Relaxed structures from a DFT study of the aqueous cleavage of the Si-O bond of Si(OCH2CH3)3-OCH2CH3 by water; 3 further explicit waters

They can include metastable forms and fragments. Learned potentials proposed many of the starting structures.

The reactants' complex (8 C, 28 H, 8 O and 1 Si atoms, singlet), relaxed in B3LYP-D4 in a continuum of water:
45
pbc="F F F"
C 2.717 2.705 -0.159
C 1.224 2.953 -0.065
O 0.501 1.776 0.359
Si 0.296 0.376 -0.452
O 0.091 0.715 -2.026
C -0.554 -0.072 -3.047
C -1.772 0.653 -3.582
O -0.988 -0.401 0.192
C -2.346 0.093 0.232
C -3.298 -0.995 -0.216
O 1.602 -0.571 -0.187
C 2.089 -1.648 -1.015
C 1.236 -2.897 -0.888
O 2.115 -0.896 2.567
O -0.49 -1.986 2.447
O 0.766 1.495 3.16
O -1.506 0.075 3.964
H 3.231 3.647 -0.411
H 3.115 2.338 0.799
H 2.955 1.969 -0.943
H 1.001 3.726 0.684
H 0.815 3.287 -1.031
H 0.187 -0.242 -3.843
H -0.836 -1.055 -2.636
H -2.234 0.06 -4.387
H -1.493 1.636 -3.994
H -2.52 0.803 -2.789
H -2.434 0.981 -0.414
H -2.554 0.405 1.267
H -4.336 -0.631 -0.154
H -3.205 -1.885 0.426
H -3.095 -1.289 -1.258
H 2.129 -1.302 -2.061
H 3.12 -1.841 -0.684
H 1.679 -3.708 -1.486
H 0.213 -2.722 -1.255
H 1.179 -3.228 0.16
H 2.077 -0.817 1.59
H 1.74 -0.038 2.875
H -0.709 -1.549 1.596
H 0.456 -1.749 2.577
H -0.066 1.078 3.484
H 0.609 1.653 2.205
H -1.501 -0.158 4.905
H -1.204 -0.743 3.493

The products' complex (8 C, 28 H, 8 O and 1 Si atoms, singlet), relaxed in B3LYP-D4 in a continuum of water:
45
pbc="F F F"
C 3.648 -1.058 -1.792
C 2.167 -1.009 -2.117
O 1.378 -0.936 -0.915
Si 0.697 0.388 -0.261
O 1.799 1.586 -0.314
C 1.6 2.991 -0.08
C 1.378 3.303 1.39
O 0.248 -0.025 1.259
C 1.008 -0.794 2.212
C 0.41 -2.178 2.37
O -2.576 -0.862 -1.104
C -2.057 -2.193 -1.254
C -1.483 -2.36 -2.647
O -1.992 1.242 2.288
O -3.701 -0.652 1.349
O -2.101 3.006 0.111
O -0.648 0.908 -1.024
H 4.232 -1.157 -2.721
H 3.97 -0.14 -1.277
H 3.877 -1.921 -1.147
H 1.937 -0.149 -2.768
H 1.852 -1.919 -2.649
H 0.749 3.343 -0.686
H 2.505 3.495 -0.451
H 2.221 2.942 1.999
H 0.453 2.839 1.763
H 1.292 4.392 1.528
H 0.982 -0.241 3.164
H 2.059 -0.853 1.888
H -0.641 -2.113 2.691
H 0.452 -2.734 1.42
H 0.97 -2.746 3.13
H -1.28 -2.374 -0.49
H -2.87 -2.918 -1.079
H -1.064 -3.372 -2.763
H -0.676 -1.634 -2.83
H -2.261 -2.218 -3.414
H -1.175 0.782 1.99
H -1.534 3.786 0.206
H -4.603 -0.296 1.336
H -3.026 -0.79 -0.222
H -2.096 1.965 1.628
H -1.549 2.354 -0.375
H -3.142 0.067 1.748
H -1.412 0.253 -1.088

An intermediate (8 C, 28 H, 8 O and 1 Si atoms, singlet), relaxed in B3LYP-D4 in a continuum of water:
45
pbc="F F F"
C -1.602 -2.776 1.46
C -0.724 -2.182 0.375
O -0.982 -0.776 0.262
Si 0.08 0.484 0.116
O -0.601 1.516 1.266
C -1.016 1.081 2.557
C -1.092 2.265 3.504
O 1.582 0.204 0.73
C 2.314 1.052 1.62
C 2.847 2.291 0.919
O 0.882 -0.712 -1.484
C 1.998 -0.265 -2.271
C 2.779 -1.439 -2.834
O -2.371 0.776 -2.738
O -0.993 -1.525 -3.229
O -3.567 -0.117 -0.377
O -0.144 1.554 -1.149
H -1.423 -3.861 1.533
H -1.382 -2.32 2.438
H -2.669 -2.618 1.235
H 0.34 -2.343 0.606
H -0.93 -2.656 -0.597
H -0.316 0.324 2.953
H -2.003 0.591 2.478
H -1.437 1.939 4.498
H -0.103 2.739 3.619
H -1.797 3.023 3.127
H 1.686 1.338 2.478
H 3.146 0.445 2.008
H 3.458 2.885 1.618
H 2.025 2.928 0.558
H 3.476 2.014 0.059
H 2.626 0.34 -1.603
H 1.631 0.392 -3.077
H 3.167 -2.077 -2.024
H 2.148 -2.056 -3.493
H 3.633 -1.072 -3.425
H -1.576 1.139 -2.292
H -2.937 0.49 -1.985
H -1.493 -2.275 -2.872
H 0.18 -1.061 -2.099
H -4.091 -0.93 -0.437
H -2.675 -0.411 -0.071
H -1.593 -0.742 -3.13
H -0.486 2.404 -0.829

An intermediate (8 C, 28 H, 8 O and 1 Si atoms, singlet), relaxed in B3LYP-D4 in a continuum of water:
45
pbc="F F F"
C -0.704 -3.509 1.537
C 0.053 -2.632 0.556
O -0.372 -1.275 0.7
Si 0.564 0.122 0.49
O -0.206 0.906 1.851
C -1.592 0.893 2.119
C -1.935 1.937 3.17
O -0.103 1.251 -0.643
C -0.375 2.644 -0.438
C 0.903 3.455 -0.32
O 1.408 -0.649 -0.87
C 2.411 0.041 -1.607
C 3.56 -0.895 -1.952
O -1.636 0.131 -2.289
O 0.072 -1.654 -2.895
O -2.843 -1.185 -0.424
O 2.051 0.351 1.254
H -0.396 -4.561 1.422
H -0.503 -3.201 2.576
H -1.79 -3.449 1.363
H 1.137 -2.704 0.736
H -0.129 -2.97 -0.478
H -1.904 -0.108 2.474
H -2.174 1.09 1.198
H -3.013 1.921 3.398
H -1.384 1.746 4.106
H -1.672 2.949 2.82
H -0.958 2.973 -1.313
H -1.005 2.783 0.451
H 0.661 4.525 -0.218
H 1.535 3.325 -1.212
H 1.485 3.151 0.564
H 2.79 0.9 -1.031
H 1.967 0.452 -2.533
H 4.044 -1.274 -1.038
H 3.201 -1.759 -2.535
H 4.32 -0.369 -2.553
H -0.99 0.657 -1.651
H -2.259 -0.349 -1.638
H -0.252 -2.554 -2.739
H 0.593 -1.4 -2.068
H -3.461 -0.667 0.114
H -2.002 -1.221 0.105
H -1.032 -0.618 -2.662
H 1.932 0.8 2.103

A reactant or product on its own (8 C, 20 H, 4 O and 1 Si atoms, singlet), relaxed in B3LYP-D4 in a continuum of water:
33
pbc="F F F"
C -0.805 -3.334 -0.642
C -1.309 -2.019 -1.205
O -1.179 -0.962 -0.239
Si -0.038 0.2 -0.204
O -0.199 0.966 1.226
C -0.541 0.4 2.502
C 0.486 -0.608 2.987
O 1.4 -0.53 -0.443
C 2.644 0.073 -0.836
C 3.176 1.041 0.206
O -0.175 1.327 -1.375
C -1.1 2.424 -1.444
C -2.546 1.965 -1.515
H 0.268 -3.275 -0.402
H -0.951 -4.139 -1.38
H -1.354 -3.602 0.275
H -0.763 -1.755 -2.127
H -2.377 -2.088 -1.463
H -0.616 1.245 3.202
H -1.538 -0.066 2.43
H 0.209 -0.965 3.992
H 1.488 -0.154 3.044
H 0.536 -1.482 2.319
H 3.35 -0.756 -0.991
H 2.506 0.582 -1.804
H 3.295 0.543 1.182
H 2.502 1.902 0.335
H 4.159 1.424 -0.111
H -0.83 2.996 -2.344
H -0.943 3.079 -0.57
H -2.701 1.286 -2.368
H -3.206 2.838 -1.642
H -2.848 1.443 -0.594

A reactant or product on its own (6 C, 16 H, 4 O and 1 Si atoms, singlet), relaxed in B3LYP-D4 in a continuum of water:
27
pbc="F F F"
C -0.15 -0.849 -2.737
C 0.903 0.22 -2.516
O 0.453 1.199 -1.563
Si 0.684 1.238 0.046
O 1.971 2.141 0.508
O -0.63 1.921 0.731
C -2.009 1.643 0.427
C -2.418 0.235 0.822
O 0.987 -0.287 0.528
C 1.215 -0.736 1.875
C 1.282 -2.249 1.894
H 0.199 -1.568 -3.496
H -1.092 -0.401 -3.092
H -0.354 -1.4 -1.806
H 1.112 0.762 -3.451
H 1.85 -0.228 -2.171
H 1.917 3.106 0.433
H -2.599 2.388 0.979
H -2.178 1.809 -0.65
H -1.877 -0.522 0.233
H -2.22 0.053 1.89
H -3.497 0.099 0.641
H 0.396 -0.375 2.52
H 2.156 -0.297 2.246
H 1.462 -2.604 2.921
H 2.101 -2.613 1.253
H 0.337 -2.687 1.536
